Relaxed structures from a DFT study of an O vacancy near the interface of amorphous SiO2 on amorphous InGaZnO4 (model 2)

They can include metastable forms and reference structures, such as a clean host or a free molecule. Learned potentials proposed many of the starting structures, and made any amorphous part.

A periodic cell (Ga40In40O299Si70Zn40, charge +1, net moment 1 μB), relaxed in HSE06:
489
Lattice="11 11 0 -11 11 0 0 0 26.7144" pbc="T T T"
In -2.644 5.692 0.026
O -7.439 9.051 0.117
In -0.029 9.091 0.075
O 3.376 9.139 0.092
In -2.655 16.9 0.13
In 0.126 19.954 0.143
Zn 9.091 12.094 0.232
Zn -1.945 12.258 0.235
O 7.079 12.361 0.17
O -3.999 12.502 0.194
O -3.684 3.867 0.485
O -3.739 15.032 0.507
Zn -0.275 3.508 0.619
O -4.255 6.884 0.731
Zn -0.387 14.721 0.67
O 6.736 7.079 0.768
O -4.164 9.465 0.889
O 9.852 10.485 0.995
O -1.253 10.628 0.962
Zn -5.06 11.155 0.957
O 6.769 9.609 1.109
Ga -8.395 10.533 1.106
Ga 2.523 10.629 1.089
Zn 2.641 7.626 1.22
Zn 2.75 18.552 1.224
O -1.236 18.761 1.266
O -1.224 7.916 1.361
Zn 6.055 11.418 1.486
O 3.987 6.346 1.704
Zn 2.285 13.668 1.724
O 4.011 17.235 1.732
O -1.458 2.371 1.762
Zn 2.359 2.581 1.753
O 1.426 9.258 1.795
O -6.717 11.027 1.795
O 4.216 11.046 1.837
O -1.498 13.479 1.801
O 1.522 20.163 1.799
O 1.001 4.074 2.027
O -1.932 5.34 2.035
O 0.941 15.185 2.062
O -1.951 16.351 2.096
O -9.313 11.852 2.158
O 1.611 11.939 2.16
Zn -0.293 6.568 2.325
In 8.557 9.203 2.267
In -2.495 9.281 2.276
Zn -0.383 0.736 2.434
Zn -0.449 11.801 2.447
Zn -0.254 17.511 2.374
In -3.077 3.41 2.563
In -5.23 6.657 2.593
In 5.739 6.718 2.621
In -3.124 14.475 2.61
O 1.496 6.878 2.906
O 1.53 17.863 2.941
O -7.45 14.399 2.951
O 3.499 14.374 2.969
In 2.863 5.31 3.175
O 6.56 12.9 3.202
In 2.876 16.296 3.249
O -4.398 13.046 3.394
O -3.519 7.64 3.453
O 7.501 7.663 3.48
Ga -6.41 10.287 3.485
Ga 4.49 10.268 3.502
O 8.909 10.806 3.522
O -2.06 10.86 3.531
O -4.231 5.044 3.623
Ga 1.6 8.628 3.623
O -4.251 16.111 3.646
O -7.437 8.784 3.735
O 3.49 8.764 3.738
Ga 1.675 19.598 3.652
In 0.094 3.631 3.83
Ga -2.496 5.974 3.789
O -4.612 10.211 3.771
O 6.294 10.215 3.809
In 0.07 14.657 3.864
Ga -2.496 16.998 3.852
Zn -6.198 13.433 4.03
Zn 4.775 13.398 4.002
O 0.167 1.647 4.207
O -1.856 4.038 4.345
Zn -9.071 11.836 4.297
Zn 1.895 11.868 4.274
O 0.145 12.686 4.253
O 4.439 6.296 4.42
O -0.916 6.681 4.393
Ga -3.637 11.701 4.439
Ga 7.332 11.654 4.435
O -1.862 15.099 4.411
O 4.467 17.289 4.434
O -0.896 17.722 4.412
O -7.118 11.643 4.514
O 3.832 11.648 4.532
O 0.906 10.041 4.621
O 0.928 21.018 4.6
O 1.547 4.676 5.066
Zn -4.093 8.689 5.122
Zn 6.866 8.701 5.137
Zn 10.077 11.125 5.125
O 1.555 15.682 5.098
Zn -0.917 11.124 5.158
Ga -5.276 16.172 5.335
Ga 5.747 16.153 5.323
Ga -7.26 7.742 5.48
Ga 3.685 7.736 5.468
O 1.759 7.805 5.539
O 8.603 12.369 5.603
O -6.442 14.689 5.592
O 4.567 14.671 5.558
O 1.809 18.803 5.55
O -2.376 12.368 5.658
O -5.944 9.031 5.984
O 5.005 9.025 5.981
Ga 2.763 3.657 6.132
In 0.242 6.37 6.11
O -4.354 6.728 6.128
O 6.63 6.746 6.138
O -2.674 9.583 6.105
O 8.294 9.597 6.113
Ga 2.781 14.653 6.148
In 0.257 17.376 6.131
O 6.161 11.99 6.228
O -8.669 12.849 6.245
O -4.822 11.982 6.254
O 2.343 12.855 6.288
In -1.989 3.257 6.378
O -3.955 4.225 6.399
In -1.989 14.267 6.416
O -3.962 15.246 6.409
Ga 1.085 9.513 6.471
In -6.666 11.068 6.53
In 4.304 11.082 6.536
Ga 1.098 20.509 6.458
O -0.002 11.008 6.928
O 10.995 11.002 6.891
O 3.934 6.694 7.033
O -1.458 5.317 7.066
O -1.457 16.34 7.098
O 3.968 17.717 7.056
Ga -3.264 5.799 7.318
O -8.3 9.908 7.263
O 2.688 9.899 7.276
Zn -3.135 11.404 7.301
Zn 7.859 11.4 7.277
Zn -4.842 13.709 7.279
Zn 6.16 13.701 7.289
Ga -3.273 16.814 7.326
Ga 0.88 1.52 7.393
O -0.144 3.036 7.362
O -0.137 8.353 7.449
Ga 0.88 12.529 7.417
O -0.139 14.051 7.398
O -0.13 19.352 7.436
Zn -5.42 7.754 7.512
Zn 5.527 7.75 7.503
Ga -1.958 8.85 7.591
Ga -1.954 19.854 7.58
O 2.796 4.138 7.891
O 2.837 15.158 7.898
O -2.958 13.294 8.144
O 8.051 13.277 8.116
O 1.032 6.11 8.163
O 1.052 17.117 8.175
O -2.794 7.397 8.335
O -2.796 18.416 8.345
Ga 2.934 5.974 8.37
Ga 2.961 16.992 8.382
Zn -0.082 4.541 8.595
O -6.589 11.624 8.596
O 4.412 11.622 8.601
Zn -0.071 15.553 8.629
O -2.641 10.127 8.796
O 8.371 10.133 8.786
Zn -7.678 13.532 8.876
Zn 3.321 13.545 8.893
O -5.606 14.084 9.006
O 5.398 14.079 9.014
O -3.83 5.267 9.059
O 5.407 8.742 9.07
O -5.58 8.759 9.07
O -9.362 12.483 9.068
O 1.645 12.493 9.091
O -3.838 16.283 9.065
Ga 0.633 7.837 9.231
In -7.462 9.713 9.178
In 3.534 9.712 9.184
Ga 0.643 18.833 9.234
O 2.54 7.749 9.543
O 2.551 18.755 9.557
Ga -2.402 2.702 9.802
O 4.136 5.767 9.812
Ga -2.321 6.202 9.822
Ga -2.406 13.706 9.827
O 4.156 16.781 9.829
Ga -2.32 17.202 9.823
Ga -5.37 15.671 9.912
Ga 5.638 15.668 9.922
Zn -1.194 10.583 10.046
Zn 9.823 10.582 10.033
O 0.489 20.582 10.048
O -1.52 4.398 10.113
O 0.475 9.586 10.055
O -1.53 15.404 10.137
O -1.045 1.517 10.173
O -0.71 7.097 10.23
O -1.051 12.519 10.192
O -0.705 18.093 10.229
In -3.991 8.984 10.33
In 7.032 8.982 10.284
In -5.72 12.359 10.407
In 5.271 12.356 10.419
Ga 0.686 1.99 10.529
Ga 0.68 12.997 10.543
O -7.305 13.637 10.849
O 1.041 3.784 10.902
O 3.704 13.658 10.869
O 1.038 14.797 10.895
Ga 3.663 7.069 11.146
O -7.534 10.559 11.063
O 3.462 10.562 11.069
O -3.66 13.156 11.107
O 7.352 13.162 11.089
O -3.154 7.148 11.184
Ga 3.679 18.082 11.164
O -3.157 18.153 11.18
O 6.092 10.644 11.288
O -4.926 10.658 11.327
O 8.715 9.743 11.525
O -2.307 9.752 11.544
Ga 2.742 3.893 11.686
Ga 2.732 14.902 11.703
O -5.101 15.76 11.739
O 5.921 15.762 11.746
In -9.446 10.098 11.753
In 1.541 10.101 11.756
Zn -0.436 4.67 11.904
O -5.724 7.878 11.9
O 5.251 7.854 11.9
Zn -0.432 15.678 11.916
O 0.909 1.087 12.104
O 0.912 12.094 12.115
In -1.372 18.952 12.249
O 2.981 5.661 12.256
In -1.373 7.956 12.254
O 2.66 8.249 12.272
O 2.987 16.675 12.266
O 2.686 19.26 12.298
In 7.625 11.411 12.42
In -3.39 11.413 12.467
Zn -4.12 14.392 12.667
Zn 6.905 14.391 12.667
O -0.262 6.306 12.824
In -4.333 6.427 12.783
In 4.356 9.628 12.757
In -6.621 9.66 12.766
O -0.245 17.319 12.829
In -4.347 17.427 12.769
Zn 1.434 7.016 13.166
Zn 1.434 18.06 13.206
O 0.266 9.055 13.305
O 0.295 20.051 13.32
O 2.638 3.389 13.456
O -2.93 4.719 13.541
O -4.809 12.837 13.523
O 6.191 12.812 13.469
O 2.579 14.426 13.474
O -2.952 15.71 13.54
O -0.667 3.443 13.601
O -0.694 14.426 13.587
O -2.859 7.584 13.846
O -8.575 10.488 13.804
O 2.407 10.456 13.809
O -2.869 18.572 13.83
In 0.96 2.109 13.878
O -2.052 11.693 13.897
O 8.961 11.682 13.854
In 0.935 13.103 13.893
O -5.416 10.482 14.206
O 5.559 10.461 14.176
In 3.473 5.058 14.28
In 3.442 16.094 14.291
O -5.731 6.206 14.431
O 5.277 6.188 14.443
Si 1.102 9.83 14.494
Si 1.127 20.854 14.495
Si -1.835 4.067 14.567
Si -1.85 15.064 14.558
Si 5.6 11.974 14.733
Si -5.386 11.99 14.788
O 2.158 6.472 15.044
O 0.14 11.037 15.029
O -10.851 11.057 15.01
Si 9.509 10.958 15.149
O 2.164 17.52 15.113
Si -1.499 10.966 15.191
O 4.153 12.55 15.19
O 8.956 9.469 15.346
O -6.841 12.535 15.26
O -2.706 2.992 15.418
Si -2.835 8.084 15.383
O -2.057 9.48 15.391
Si -2.85 19.088 15.36
O -2.691 14.024 15.479
O -6.962 8.226 15.646
O 4.008 8.2 15.634
O 1.634 2.468 15.725
O -1.151 4.97 15.746
Si -5.705 7.21 15.735
Si 5.286 7.211 15.734
O 1.624 13.42 15.74
O -1.131 16.007 15.681
O 6.591 8.117 15.828
O 1.416 8.872 15.752
O 1.449 19.931 15.774
O -4.392 8.098 15.853
Si 2.497 7.72 16.032
O 6.577 12.127 16.031
O -4.41 12.16 16.088
Si 3.155 13.388 16.117
Si 2.528 18.782 16.081
O 3.872 3.967 16.209
Si -7.849 13.4 16.151
O 3.837 14.972 16.167
O -2.101 7.202 16.5
O -1.829 11.778 16.541
O 9.16 11.754 16.501
Si 7.963 12.83 16.478
Si -3.021 12.86 16.543
O -2.13 18.21 16.49
O -5.937 6.191 16.971
O 5.067 6.213 16.991
Si -1.552 16.812 17.012
Si -1.616 5.785 17.066
Si 4.62 15.715 17.436
Si 4.664 4.728 17.464
O 2.5 7.38 17.596
O 3.2 12.889 17.64
O -7.881 12.893 17.672
O 2.56 18.548 17.665
O -2.814 5.043 17.859
O -5.026 14.932 17.873
O 5.882 14.852 17.853
O -2.667 16.058 17.906
O 7.948 13.4 17.989
O -0.32 17.123 18.015
O -3.025 13.437 18.06
O -0.466 6.054 18.169
O 0.832 11.654 18.424
O 0.67 0.805 18.491
Si -3.631 3.811 18.49
Si -3.554 14.878 18.541
O 3.694 4.76 18.727
O 3.622 15.809 18.674
Si 2.081 12.672 18.772
Si -9.007 12.751 18.806
Si 2.526 7.837 19.142
Si 2.574 18.887 19.242
O -1.008 20.647 19.178
O 1.405 3.176 19.271
O 2.974 9.375 19.314
O -1.046 9.67 19.266
O 1.45 14.067 19.27
O -8.074 9.424 19.563
Si -0.047 10.932 19.592
Si 10.821 11 19.611
Si -0.105 17.43 19.59
Si -0.166 6.47 19.707
O 1.079 7.489 19.738
O 1.127 18.444 19.794
O 2.985 11.988 19.932
O 3.569 6.991 20.023
O -8.119 12.059 19.97
O 3.654 18.008 20.041
O -3.648 3.864 20.097
Si 3.782 5.415 20.209
O -3.599 15.042 20.152
Si 3.778 16.412 20.175
O -0.988 12.029 20.344
O -1.351 18.236 20.257
O -1.346 7.327 20.422
Si 2.663 10.499 20.448
O 0.097 16.036 20.377
Si -1.653 19.801 20.423
O 0.14 5.103 20.536
O 9.697 11.839 20.462
Si -1.699 8.896 20.581
Si -8.461 10.616 20.593
Si 1.249 14.923 20.621
Si 1.255 3.939 20.688
O 7.721 8.879 20.702
O 1.072 10.426 20.675
O -10.066 10.58 20.727
O 5.237 5.32 20.843
O 5.207 16.149 20.8
O -3.293 8.98 20.927
O 2.605 15.714 21.027
O 2.66 4.657 21.085
Si 6.502 15.399 21.368
Si -4.454 15.604 21.409
O 0.919 2.773 21.764
O -1.155 9.871 21.811
O 3.504 10.286 21.777
O -3.2 11.461 21.794
Si -1.579 11.476 21.752
O 0.886 13.902 21.8
O -1.114 20.591 21.782
Si 9.451 11.197 21.942
O -7.793 10.547 22.032
O -3.651 5.45 22.218
Si 7.327 9.387 22.189
Si -3.745 9.959 22.17
O 5.982 14.144 22.243
O -3.625 16.729 22.249
O -5.34 9.877 22.266
O -4.967 14.389 22.328
O 7.902 10.908 22.404
O 5.787 9.415 22.564
O -0.986 12.361 22.94
O -0.852 1.195 22.988
Si 4.553 10.415 22.967
Si -6.529 10.665 23.009
Si 0.465 2.15 23.178
O 5.122 11.898 23.232
Si 0.19 13.442 23.166
O -2.191 7.396 23.349
O 8.055 8.216 23.296
O -6 12.164 23.307
O -1.37 5.008 23.375
Si -2.742 5.872 23.483
Si -2.934 17.41 23.53
Si 5.437 13.445 23.575
Si -5.599 13.687 23.622
O -1.341 17.169 23.556
O -3.148 9.71 23.67
O -0.486 14.729 23.842
O -9.525 12.218 24.048
O 1.294 12.735 24.116
O 0.35 3.389 24.181
O 4.065 14.111 24.175
O -6.974 14.377 24.191
O 0.99 5.908 24.286
O 3.812 9.885 24.283
O 1.123 16.761 24.3
Si -2.119 8.655 24.364
O -6.983 9.997 24.398
Si -0.228 4.85 24.476
Si -0.387 16.208 24.455
Si 8.954 9.101 24.605
O 6.579 13.648 24.72
O 3.232 18.431 24.711
O 3.249 7.338 24.838
O -0.686 9.161 24.84
O -4.472 13.872 24.781
O -3.467 5.603 24.869
O -3.547 17.084 24.934
O -0.523 19.808 24.884
Si -6.95 8.692 25.343
Si 2.217 17.328 25.35
Si 2.073 6.358 25.405
Si 3.942 8.712 25.378
O -5.386 8.296 25.453
O 5.543 8.519 25.562
Si 3.515 3.536 25.718
Si -9.719 12.272 25.673
Si 1.193 12.513 25.717
Si 3.628 14.494 25.687
O -2.814 8.155 25.772
O 3.11 16.012 25.795
O 2.804 4.962 25.929
O 8.097 8.619 25.877
O -0.781 4.876 26.019
O -0.869 16.113 26.018
O -0.143 1.806 26.215
O 1.528 11.032 26.236
O -0.217 13.09 26.237
O -8.564 13.379 26.25
O -9.393 10.809 26.262
O 2.404 13.548 26.318
Si 6.479 13.786 26.337
Si -4.6 13.948 26.397
Si -4.225 8.229 26.542
O 1.295 7.139 26.581
O 4.888 14.08 26.641
O 1.436 18.043 26.571
Si 6.685 8.483 26.668
O -6.2 14.202 26.68

A periodic cell (Ga40In40O299Si70Zn40), relaxed in HSE06:
489
Lattice="11 11 0 -11 11 0 0 0 26.7144" pbc="T T T"
In -2.671 5.694 0.054
O -7.474 9.056 0.117
In -0.025 9.055 0.106
O 6.954 12.406 0.118
O -4.05 12.455 0.146
In -2.584 16.775 0.093
O 3.454 9.082 0.157
Zn 9.024 12.139 0.198
Zn -1.99 12.173 0.219
O -3.78 3.899 0.527
O -3.75 14.953 0.541
Zn -0.297 3.506 0.631
Zn -0.278 14.52 0.63
O -4.288 6.882 0.747
O 6.758 6.939 0.691
O -4.187 9.461 0.9
O 6.774 9.474 0.916
Zn -5.126 11.13 0.924
O 9.755 10.533 0.967
O -1.277 10.574 0.997
Zn 5.869 11.155 0.995
Ga -8.467 10.517 1.106
Ga 2.514 10.544 1.14
Zn 2.654 18.575 1.209
O -1.291 18.795 1.184
Zn 2.656 7.58 1.254
O -1.238 7.876 1.377
O -1.514 2.377 1.738
Zn 2.33 2.577 1.741
O 3.989 6.282 1.704
Zn 2.353 13.577 1.743
O 3.958 17.275 1.708
O 1.423 9.197 1.844
O -6.774 11.022 1.786
O 4.209 11.044 1.821
O -1.493 13.416 1.768
O 1.43 20.171 1.79
O 0.973 4.074 2.036
O 1.001 15.079 2.04
O -1.953 5.333 2.054
O -1.919 16.34 2.087
In 8.501 9.222 2.21
O -9.368 11.854 2.153
O 1.619 11.88 2.183
Zn -0.278 6.547 2.334
In -2.511 9.255 2.285
Zn -0.297 17.59 2.308
Zn -0.441 0.742 2.426
Zn -0.455 11.76 2.45
In -3.101 3.43 2.588
In -5.276 6.66 2.596
In 5.766 6.673 2.554
In -3.102 14.445 2.593
O 1.508 6.841 2.947
O 1.48 17.847 2.925
O -7.491 14.361 2.977
O 3.534 14.367 2.972
In 2.878 5.286 3.206
In 2.843 16.276 3.194
O 7.485 7.656 3.426
O -4.396 13.043 3.398
O 6.598 13.016 3.368
O -3.544 7.65 3.456
Ga -6.443 10.282 3.47
Ga 4.54 10.284 3.496
O 8.925 10.794 3.508
O -4.245 5.079 3.64
O -2.078 10.834 3.551
O -4.235 16.095 3.633
Ga 1.632 19.603 3.623
Ga 1.617 8.603 3.658
O -7.473 8.779 3.718
O 3.512 8.782 3.739
In 0.092 3.634 3.849
Ga -2.51 5.995 3.795
O -4.647 10.212 3.77
O 6.338 10.203 3.776
In 0.077 14.637 3.83
Ga -2.494 16.993 3.823
Zn -6.198 13.419 4.025
Zn 4.805 13.414 4.035
O 0.149 1.651 4.218
O 0.14 12.666 4.247
Zn -9.094 11.834 4.265
Zn 1.897 11.848 4.297
O -1.851 4.055 4.367
O 4.455 6.292 4.41
O -0.926 6.699 4.403
Ga -3.648 11.686 4.432
Ga 7.364 11.664 4.397
O -1.848 15.08 4.392
O 4.437 17.278 4.418
O -0.926 17.747 4.406
O -7.144 11.64 4.503
O 3.848 11.645 4.529
O 0.906 10.027 4.639
O 0.915 21.02 4.606
O 1.548 4.671 5.087
Zn -4.123 8.695 5.119
Zn 6.886 8.693 5.103
Zn 10.078 11.101 5.129
O 1.54 15.673 5.084
Zn -0.921 11.12 5.161
Ga -5.262 16.17 5.318
Ga 5.732 16.159 5.326
Ga -7.289 7.734 5.456
Ga 3.713 7.734 5.457
O 1.779 7.797 5.55
O 1.784 18.799 5.533
O 8.611 12.341 5.622
O -6.437 14.688 5.585
O 4.559 14.68 5.596
O -2.389 12.357 5.658
O -5.977 9.025 5.97
O 5.027 9.025 5.974
Ga 2.773 3.65 6.139
In 0.242 6.366 6.109
O -4.372 6.729 6.139
O 6.645 6.743 6.123
O -2.702 9.577 6.113
O 8.306 9.577 6.098
Ga 2.765 14.654 6.144
In 0.246 17.371 6.104
O -4.84 11.979 6.253
O 6.159 11.98 6.261
O -8.656 12.842 6.266
O 2.328 12.851 6.278
In -1.997 3.244 6.375
O -3.957 4.229 6.4
In -1.989 14.257 6.397
O -3.957 15.241 6.401
Ga 1.087 9.51 6.481
In -6.694 11.077 6.519
In 4.314 11.072 6.535
Ga 1.092 20.503 6.456
O -0.01 11.002 6.938
O 10.995 10.996 6.904
O 3.952 6.7 7.033
O 3.942 17.709 7.038
O -1.458 5.318 7.079
O -1.454 16.331 7.085
Ga -3.269 5.796 7.319
O -8.309 9.901 7.265
O 2.693 9.899 7.277
Zn -3.151 11.397 7.294
Zn 7.846 11.392 7.273
Zn -4.846 13.708 7.271
Zn 6.15 13.703 7.279
Ga -3.266 16.809 7.316
Ga 0.877 1.516 7.394
O -0.147 3.033 7.362
O -0.139 8.347 7.447
Ga 0.874 12.524 7.419
O -0.151 14.04 7.401
O -0.133 19.348 7.436
Zn -5.454 7.753 7.497
Zn 5.551 7.756 7.491
Ga -1.962 8.845 7.585
Ga -1.954 19.847 7.572
O 2.809 4.141 7.896
O 2.808 15.146 7.901
O -2.961 13.288 8.138
O 8.046 13.282 8.121
O 1.042 6.11 8.164
O 1.043 17.117 8.165
O -2.792 7.396 8.34
O -2.793 18.408 8.341
Ga 2.948 5.977 8.365
Ga 2.949 16.982 8.373
Zn -0.088 4.543 8.586
O -6.598 11.628 8.593
O 4.4 11.626 8.605
Zn -0.08 15.555 8.61
O -2.641 10.124 8.793
O 8.366 10.127 8.779
Zn -7.682 13.527 8.875
Zn 3.318 13.537 8.888
O -5.601 14.085 9.004
O 5.396 14.082 9.012
O -3.829 5.265 9.063
O 5.415 8.746 9.061
O -5.586 8.754 9.06
O -9.368 12.485 9.074
O 1.637 12.49 9.094
O -3.83 16.277 9.059
Ga 0.638 7.83 9.228
In -7.463 9.713 9.172
In 3.541 9.71 9.182
Ga 0.639 18.83 9.223
O 2.546 7.748 9.544
O 2.548 18.751 9.551
Ga -2.405 2.706 9.802
O 4.149 5.772 9.813
Ga -2.317 6.198 9.819
Ga -2.404 13.707 9.817
O 4.153 16.777 9.818
Ga -2.317 17.201 9.82
Ga -5.361 15.671 9.913
Ga 5.638 15.668 9.92
O 0.477 9.581 10.05
Zn -1.19 10.583 10.035
Zn 9.818 10.584 10.021
O 0.482 20.581 10.04
O -1.519 4.399 10.121
O -1.525 15.403 10.136
O -1.052 1.518 10.178
O -0.704 7.091 10.232
O -1.053 12.518 10.196
O -0.703 18.091 10.229
In -3.985 8.981 10.305
In 7.031 8.987 10.284
In -5.714 12.366 10.397
In 5.278 12.364 10.41
Ga 0.678 1.995 10.531
Ga 0.677 12.999 10.548
O -7.301 13.641 10.849
O 1.038 3.786 10.91
O 3.702 13.653 10.865
O 1.036 14.794 10.914
Ga 3.669 7.073 11.144
O -7.541 10.557 11.056
O 3.464 10.559 11.066
O -3.654 13.164 11.105
O 7.352 13.168 11.096
Ga 3.673 18.078 11.149
O -3.152 7.15 11.178
O -3.153 18.156 11.176
O -4.922 10.657 11.298
O 6.089 10.651 11.286
O -2.304 9.749 11.533
O 8.71 9.748 11.521
Ga 2.741 3.892 11.687
In -9.454 10.101 11.742
In 1.546 10.107 11.746
Ga 2.735 14.897 11.702
O -5.076 15.761 11.739
O 5.925 15.762 11.745
Zn -0.434 4.676 11.911
O -5.731 7.874 11.887
O 5.259 7.863 11.893
Zn -0.435 15.676 11.926
O 0.904 1.09 12.105
O 0.915 12.098 12.122
In -1.37 7.959 12.246
In -1.368 18.958 12.245
O 2.984 5.664 12.251
O 2.667 8.25 12.274
O 2.989 16.671 12.26
O 2.678 19.255 12.285
In -3.393 11.412 12.445
In 7.619 11.412 12.426
Zn -4.091 14.399 12.678
Zn 6.917 14.399 12.675
O -0.257 6.314 12.83
In -4.334 6.433 12.773
In -6.633 9.649 12.75
In 4.362 9.635 12.756
O -0.249 17.32 12.833
In -4.337 17.434 12.768
Zn 1.437 7.029 13.17
Zn 1.438 18.046 13.19
O 0.277 9.064 13.294
O 0.287 20.06 13.301
O 2.628 3.398 13.456
O -4.812 12.837 13.502
O 6.194 12.828 13.482
O 2.605 14.418 13.475
O -0.665 3.455 13.617
O -2.929 4.725 13.565
O -0.666 14.448 13.627
O -2.928 15.719 13.563
O -2.857 7.582 13.835
O -8.577 10.482 13.794
O 2.423 10.465 13.8
O -2.857 18.578 13.832
In 0.955 2.11 13.879
O -2.055 11.674 13.877
O 8.944 11.664 13.872
In 0.956 13.108 13.906
O -5.427 10.48 14.174
O 5.571 10.474 14.169
In 3.467 5.072 14.274
In 3.46 16.089 14.286
O -5.726 6.218 14.422
O 5.277 6.203 14.421
Si 1.115 9.841 14.48
Si 1.122 20.852 14.481
Si -1.828 4.079 14.591
Si -1.833 15.074 14.595
Si 5.611 11.981 14.744
Si -5.392 11.984 14.761
O -10.851 11.056 15.002
O 0.152 11.052 15.006
O 2.161 6.487 15.057
O 2.166 17.508 15.089
Si 9.512 10.946 15.162
Si -1.486 10.954 15.166
O -6.839 12.538 15.248
O 4.167 12.547 15.22
O -2.685 2.997 15.444
Si -2.839 8.085 15.371
O 8.987 9.448 15.371
O -2.017 9.458 15.372
Si -2.846 19.081 15.368
O -2.692 14.004 15.461
O -6.973 8.229 15.63
O 4.015 8.213 15.616
O 1.633 2.455 15.723
Si -5.703 7.23 15.721
Si 5.292 7.222 15.715
O 1.422 8.889 15.742
O -1.141 4.986 15.771
O -4.402 8.14 15.817
O 6.588 8.141 15.804
O 1.65 13.427 15.754
O -1.14 15.989 15.763
O 1.435 19.915 15.751
Si 2.507 7.744 16.033
O 6.593 12.126 16.038
O -4.404 12.124 16.052
Si -7.847 13.405 16.14
Si 3.177 13.402 16.142
Si 2.519 18.772 16.058
O 3.862 3.979 16.176
O 3.866 14.985 16.168
O -2.154 7.191 16.507
O 9.171 11.748 16.512
O -1.822 11.756 16.517
Si -3.021 12.829 16.511
Si 7.977 12.827 16.495
O -2.177 18.181 16.509
O -5.908 6.212 16.962
O 5.089 6.21 16.961
Si -1.608 5.804 17.093
Si -1.599 16.804 17.088
Si 4.661 4.73 17.433
Si 4.648 15.738 17.435
O 2.524 7.454 17.604
O 2.543 18.521 17.636
O -7.861 12.928 17.668
O 3.227 12.936 17.674
O -5.059 14.884 17.832
O -2.763 5.029 17.912
O 5.912 14.878 17.857
O -2.726 16.021 17.939
O -3.043 13.384 18.026
O 7.95 13.389 18.007
O -0.432 17.164 18.148
O -0.463 6.151 18.182
O 0.709 0.811 18.473
Si -3.611 3.804 18.517
O 0.867 11.727 18.484
Si -3.598 14.805 18.528
O 3.681 4.809 18.684
O 3.644 15.841 18.666
Si 2.125 12.735 18.827
Si -8.988 12.772 18.805
Si 2.577 7.894 19.156
Si 2.575 18.917 19.202
O 1.428 3.199 19.277
O -0.983 9.744 19.328
O 1.49 14.139 19.302
O -1.107 20.753 19.306
O 2.984 9.439 19.355
O -8.029 9.457 19.46
Si 10.844 11.05 19.627
Si -0.133 6.531 19.727
Si -0.004 11.015 19.661
Si -0.13 17.518 19.706
O 1.146 7.507 19.767
O 1.139 18.506 19.786
O 3.665 7.051 19.981
O 3.033 12.045 19.982
O -8.093 12.08 19.965
O 3.662 18.057 20.011
O -3.648 3.843 20.124
O -3.662 14.857 20.134
Si 3.825 5.467 20.164
Si 3.811 16.468 20.158
O -0.963 12.104 20.402
O 9.87 12.071 20.45
O -1.298 18.386 20.433
O 0.146 5.138 20.522
O -1.276 7.41 20.478
Si -8.424 10.611 20.533
Si 2.71 10.554 20.509
O 0.152 16.109 20.474
Si -1.632 8.981 20.646
Si -1.677 19.948 20.639
Si 1.293 4.002 20.674
O -10.019 10.54 20.674
O 1.116 10.52 20.747
Si 1.302 14.978 20.671
O 5.271 16.254 20.732
O 5.275 5.283 20.773
O 2.676 4.766 21.045
O -3.228 9.069 20.97
O 2.673 15.761 21.049
O 7.754 9.037 21.063
Si -4.504 15.449 21.387
Si 6.495 15.441 21.363
O 1.038 2.873 21.799
O 3.547 10.297 21.834
Si -1.534 11.579 21.831
O 1.029 13.873 21.815
O -1.105 9.968 21.88
O -3.153 11.537 21.916
Si 9.474 11.507 21.927
O -1.089 20.894 21.888
O -7.751 10.486 21.964
O -3.637 5.464 22.225
Si -3.699 10.018 22.228
O 5.868 14.247 22.243
O -5.291 9.907 22.3
O 7.898 11.396 22.281
O -5.146 14.249 22.253
O -3.631 16.441 22.276
Si 7.481 9.805 22.526
O 5.893 9.715 22.783
O -0.833 1.467 23.008
Si -6.549 10.617 23.009
O -0.921 12.528 22.976
Si 4.54 10.529 23.07
Si 0.551 2.278 23.207
Si 0.5 13.276 23.207
O 4.919 12.071 23.325
O -1.396 4.949 23.413
O -2.167 7.374 23.384
O -6.097 12.11 23.404
O -1.372 15.944 23.427
O -2.123 18.368 23.364
Si -2.743 5.857 23.508
Si -2.71 16.865 23.532
Si -5.69 13.644 23.626
Si 5.312 13.6 23.593
O -3.122 9.707 23.718
O 1.409 12.223 24.052
O -9.502 12.266 24.058
O 0.509 3.503 24.239
O 3.947 14.308 24.167
O -7.047 14.368 24.193
Si -2.187 19.761 24.215
O 0.891 6.028 24.312
O 0.517 14.493 24.252
O 0.946 17.015 24.259
Si -2.11 8.632 24.401
O -7.056 9.903 24.351
O 3.808 9.955 24.385
Si -0.241 4.887 24.512
Si -0.203 15.896 24.512
O 6.454 13.797 24.737
O 3.138 7.396 24.803
O -4.539 13.854 24.758
O 3.237 18.357 24.768
O -0.775 20.289 24.772
O -3.484 5.61 24.889
O -0.683 9.138 24.876
O -3.417 16.676 24.939
Si 2.016 6.396 25.411
Si -6.978 8.655 25.358
Si 3.918 8.697 25.385
Si 2.074 17.389 25.355
O -5.402 8.304 25.465
O 5.486 8.335 25.489
O 8.04 8.39 25.627
Si 1.246 1.295 25.673
Si 3.468 3.557 25.721
Si 1.203 12.29 25.674
Si 3.461 14.521 25.692
O -2.827 8.137 25.8
O 2.756 4.991 25.899
O 2.783 15.975 25.868
O -0.809 4.887 26.048
O -0.743 15.926 26.057
O -0.186 1.838 26.187
O -0.219 12.857 26.189
O 2.399 2.399 26.287
O -9.448 10.825 26.257
O 1.511 10.841 26.3
O 2.371 13.391 26.265
Si -4.635 13.926 26.379
Si 6.351 13.868 26.355
Si 6.71 8.289 26.504
O 1.316 18.179 26.542
O 1.28 7.139 26.637
Si -4.245 8.225 26.556
O 4.754 14.169 26.645
O -6.232 14.229 26.671
In -0.037 20.05 26.688
